Relaxed structures: Pm-3m BaNbO3(110) on F-43m CdS(110)

1 cell of BaNbO3(110) on 1 of CdS(110), with [001] along [1-10]; the film is strained by +1.4% and +1.4% in the plane and −0.9% along its normal. The learned potential PET-MAD placed the film on the substrate, for up to three pairs of terminations. DFT then relaxed up to 6 Å on each side of the interface, with the rest of the substrate held and the rest of the film rigid, and the same atoms of each slab alone.

The interface (4 Ba, 11 Cd, 4 Nb, 12 O and 11 S atoms), relaxed in r2SCAN+rVV10:
42
Lattice="4.1451 0 0 0 5.862 0 0 0 46.08" pbc="T T F"
S 2.08 1.59 6.586
Cd 0.007 0.443 7.234
Cd 2.078 2.965 8.683
S 0.005 4.418 8.852
S 2.076 1.511 10.823
Cd 0.003 0.048 10.917
Cd 2.072 2.931 12.927
S 0 4.396 12.927
Cd 0 0 15
S 2.072 1.466 15
Cd 2.072 2.931 17.073
S 0 4.396 17.073
Cd 0 0 19.145
S 2.072 1.466 19.145
Cd 2.072 2.931 21.218
S 0 4.396 21.218
Cd 0.001 0.062 23.212
S 2.074 1.512 23.336
S 0.001 4.459 25.322
Cd 2.071 3.041 25.351
Cd 0.096 0.191 27.19
S 2.159 1.698 27.524
O 1.977 4.672 28.502
Ba 4.124 3.216 29.623
Nb 2.059 0.184 29.764
O 4.113 0.275 29.771
O 2.041 1.821 31.052
O 2.054 4.753 31.255
Ba 4.126 0.295 32.607
Nb 2.049 3.221 32.587
O 4.123 3.197 32.565
O 2.052 1.737 34.006
O 2.052 4.668 34.006
Nb 2.052 0.278 35.45
Ba 4.123 3.236 35.446
O 4.124 0.272 35.46
O 2.051 1.83 36.754
O 2.049 4.753 36.95
Nb 2.056 3.018 38.306
O 4.121 3.212 38.272
Ba 4.129 0.234 38.415
O 2.051 1.638 39.499

The strained slab of Pm-3m BaNbO3(110) alone (4 Ba, 4 Nb and 12 O atoms), relaxed in r2SCAN+rVV10:
20
Lattice="4.1451 0 0 0 5.862 0 0 0 24" pbc="T T F"
O 2.06 4.598 6.545
Ba 4.136 3.194 7.616
Nb 2.066 0.126 7.726
O 4.132 0.343 7.75
O 2.061 1.869 9.045
O 2.058 4.831 9.291
O 4.133 3.224 10.533
Ba 4.134 0.325 10.59
Nb 2.061 3.232 10.558
O 2.061 1.75 11.996
O 2.061 4.681 11.996
Nb 2.062 0.292 13.441
Ba 4.133 3.249 13.436
O 4.133 0.286 13.45
O 2.061 1.844 14.744
O 2.058 4.767 14.941
Nb 2.066 3.032 16.296
O 4.13 3.226 16.262
Ba 4.138 0.247 16.406
O 2.061 1.651 17.489
